Relaxed structures: F-43m GaP(110) on P31c Si3N4(10-10)

2 cells of GaP(110) on 1 of Si3N4(10-10), with [001] along [0001]; the film is strained by +3.3% and +0.8% in the plane and −1.1% along its normal. The learned potential PET-MAD placed the film on the substrate, for up to three pairs of terminations. DFT then relaxed up to 6 Å on each side of the interface, with the rest of the substrate held and the rest of the film rigid, and the same atoms of each slab alone.

The strained slab of F-43m GaP(110) alone (20 Ga and 20 P atoms), relaxed in r2SCAN+rVV10:
40
Lattice="5.6136 0 0 0 7.7442 0 0 0 30.72" pbc="T T F"
P 2.155 4.098 6.649
P 2.154 0.226 6.65
Ga 1.016 2.163 7.241
Ga 1.016 6.034 7.241
Ga 3.446 0.227 8.646
Ga 3.446 4.099 8.647
P 4.826 2.163 8.719
P 4.827 6.034 8.719
P 2.05 0.225 10.6
Ga 0.651 2.161 10.63
P 2.05 4.097 10.6
Ga 0.652 6.033 10.63
Ga 3.445 0.22 12.508
P 4.836 2.156 12.508
Ga 3.445 4.092 12.508
P 4.836 6.028 12.508
P 2.029 0.22 14.408
Ga 0.639 2.156 14.408
P 2.029 4.092 14.408
Ga 0.639 6.028 14.408
Ga 3.445 0.22 16.309
P 4.836 2.156 16.309
Ga 3.445 4.092 16.309
P 4.836 6.028 16.309
P 2.029 0.22 18.209
Ga 0.639 2.156 18.209
P 2.029 4.092 18.209
Ga 0.639 6.028 18.209
Ga 3.457 0.22 20.087
P 4.857 2.156 20.118
Ga 3.457 4.092 20.087
P 4.857 6.028 20.118
P 2.023 0.217 22.001
P 2.023 4.09 22.001
Ga 0.64 2.154 22.069
Ga 0.64 6.026 22.069
Ga 3.827 0.215 23.481
Ga 3.827 4.087 23.481
P 4.97 2.15 24.071
P 4.97 6.022 24.071

The interface (20 Ga, 48 N, 20 P and 36 Si atoms), relaxed in r2SCAN+rVV10:
124
Lattice="5.6136 0 0 0 7.7442 0 0 0 51.84" pbc="T T F"
N 0.843 6.242 6.55
N 1.518 1.291 6.733
N 2.784 3.973 7.131
Si 0.678 0.008 7.241
Si 1.839 5.329 7.433
Si 1.753 2.566 7.742
Si 4.159 3.574 8.4
N 0.137 2.799 8.637
N 5.445 0 8.783
N 3.015 2.407 8.94
N 1.544 5.553 9.106
N 4.273 5.07 9.305
Si 5.596 6.179 9.56
Si 5.58 1.431 9.828
Si 2.796 5.232 10.223
Si 2.785 2.238 10.589
N 1.443 1.181 10.802
N 4.348 1.651 11.089
N 2.494 3.848 11.193
N 0.181 6.541 11.248
N 2.994 6.516 11.342
Si 1.587 7.454 11.704
Si 4.447 6.429 12.29
Si 4.447 1.629 12.833
Si 2.806 4.094 12.861
N 4.337 4.9 13.106
N 1.644 0 13.411
N 4.45 0 13.411
N 0.218 2.452 13.432
N 3.025 2.452 13.39
N 1.53 4.9 13.716
Si 1.64 1.629 13.989
Si 5.612 4.094 13.96
Si 1.64 6.429 14.532
Si 4.447 7.431 15.11
N 0.218 6.5 15.524
N 3.025 6.536 15.545
N 5.298 3.872 15.647
N 1.53 1.687 15.722
N 4.337 1.158 16.027
Si 5.612 2.301 16.297
Si 5.612 5.221 16.681
Si 2.806 1.349 16.847
Si 2.806 6.173 17.231
N 1.53 5.03 17.502
N 4.337 5.559 17.807
N 2.491 0 17.882
N 3.025 2.628 18.005
N 0.218 2.664 17.984
Si 1.64 3.558 18.418
Si 4.447 2.557 18.996
Si 4.447 5.501 19.539
Si 2.806 0.222 19.568
N 4.337 1.028 19.812
N 1.644 3.872 20.118
N 4.45 3.872 20.118
N 0.218 6.324 20.139
N 3.025 6.324 20.097
N 1.53 1.028 20.423
Si 5.612 0.222 20.667
Si 1.64 5.501 20.696
Si 1.646 2.555 21.25
Si 4.435 3.55 21.818
N 0.223 2.645 22.244
N 3.033 2.625 22.272
N 5.287 0.029 22.355
N 1.511 5.556 22.416
N 4.295 5.043 22.694
Si 5.579 6.171 22.943
Si 0 1.375 23.41
Si 2.782 5.23 23.55
Si 2.822 2.307 23.985
N 1.516 1.173 24.259
N 4.393 1.768 24.594
N 2.506 3.88 24.581
N 0.168 6.483 24.61
N 2.981 6.564 24.683
Si 1.55 7.396 25.099
Si 4.398 6.435 25.653
Si 2.823 4.056 26.299
Si 4.465 1.687 26.369
N 4.325 4.959 26.48
N 4.786 0.018 26.766
N 2.969 2.377 26.801
Ga 0.611 4.75 27.081
P 0.819 7.3 27.284
Ga 1.921 1.489 28.13
P 0.036 2.729 28.094
P 2.885 4.826 29.755
Ga 4.364 2.996 30.038
P 3.07 1.021 30.08
Ga 4.116 6.682 30.283
Ga 1.675 4.86 31.794
P 0.239 6.785 31.84
Ga 1.553 1.026 31.878
P 0.228 2.978 31.871
P 3.018 1.006 33.758
Ga 4.408 2.942 33.758
P 3.018 4.878 33.758
Ga 4.408 6.814 33.758
Ga 1.601 1.006 35.658
P 0.211 2.942 35.658
Ga 1.601 4.878 35.658
P 0.211 6.814 35.658
P 3.018 1.006 37.558
Ga 4.408 2.942 37.558
P 3.018 4.878 37.558
Ga 4.408 6.814 37.558
Ga 1.601 1.006 39.459
P 0.211 2.942 39.459
Ga 1.601 4.878 39.459
P 0.211 6.814 39.459
Ga 4.396 2.942 41.336
Ga 4.396 6.814 41.336
P 2.996 1.006 41.368
P 2.996 4.878 41.368
Ga 1.599 1.003 43.319
P 0.216 2.939 43.251
Ga 1.599 4.875 43.319
P 0.216 6.811 43.251
Ga 4.026 2.937 44.731
Ga 4.026 6.809 44.731
P 2.884 1 45.32
P 2.884 4.872 45.32
